Relaxed structures: C2/c Ba2ZnO3(001) on P63/mmc CuScO2(11-20)

2 cells of Ba2ZnO3(001) on 1 of CuScO2(11-20), with [100] along [1-100]; the film is strained by +0.4% and −4.1% in the plane and +1.6% along its normal. The learned potential PET-MAD placed the film on the substrate, for up to three pairs of terminations. DFT then relaxed up to 6 Å on each side of the interface, with the rest of the substrate held and the rest of the film rigid, and the same atoms of each slab alone.

The strained slab of C2/c Ba2ZnO3(001) alone (24 Ba, 36 O and 12 Zn atoms), relaxed in r2SCAN+rVV10:
72
Lattice="5.5636 0 0 0 11.3781 0 0 0 32" pbc="T T F"
O 1.097 5.555 7.079
O 3.879 11.244 7.079
Ba 4.106 5.615 7.4
Ba 1.325 11.305 7.4
O 1.567 2.274 8.267
O 4.349 7.963 8.267
Zn 1.32 4.221 8.445
Zn 4.102 9.91 8.445
Ba 4.114 1.923 8.499
Ba 1.333 7.612 8.499
O 5.277 4.291 9.581
O 2.541 5.383 9.628
O 2.495 9.98 9.581
O 5.323 11.072 9.628
Zn 3.724 4.259 10.731
Zn 0.942 9.948 10.731
Ba 0.946 1.946 10.903
Ba 3.728 7.635 10.903
O 3.528 2.323 11.13
O 0.746 8.012 11.13
Ba 0.969 5.432 11.862
Ba 3.751 11.121 11.862
O 3.827 5.365 12.393
O 1.045 11.054 12.393
O 0.837 3.16 13.241
O 3.618 8.849 13.241
Ba 3.709 3.058 13.758
Ba 0.927 8.748 13.758
O 3.966 0.48 14.507
O 1.184 6.17 14.507
Ba 0.955 0.893 14.761
Ba 3.737 6.582 14.761
Zn 0.954 4.261 14.891
Zn 3.735 9.95 14.891
O 2.148 3.143 15.999
O 4.93 4.248 15.999
O 4.93 8.832 15.999
O 2.148 9.937 15.999
Zn 3.343 4.26 17.105
Zn 0.561 9.949 17.105
Ba 3.345 0.892 17.239
Ba 0.563 6.581 17.239
O 0.332 0.48 17.491
O 3.113 6.169 17.491
Ba 0.589 3.057 18.241
Ba 3.37 8.746 18.241
O 3.464 3.159 18.754
O 0.682 8.848 18.754
O 0.469 5.364 19.609
O 3.25 11.053 19.609
Ba 3.335 5.437 20.138
Ba 0.553 11.126 20.138
O 0.772 2.335 20.871
O 3.554 8.024 20.871
Ba 3.355 1.944 21.09
Ba 0.574 7.633 21.09
Zn 0.579 4.267 21.278
Zn 3.361 9.956 21.278
O 4.597 4.302 22.435
O 1.771 5.387 22.366
O 1.815 9.991 22.435
O 4.553 11.076 22.366
Ba 0.17 1.912 23.511
Ba 2.952 7.601 23.511
Zn 2.982 4.228 23.554
Zn 0.2 9.917 23.554
O 2.722 2.286 23.735
O 5.504 7.975 23.735
Ba 0.185 5.628 24.61
Ba 2.966 11.317 24.61
O 3.208 5.547 24.932
O 0.426 11.236 24.932
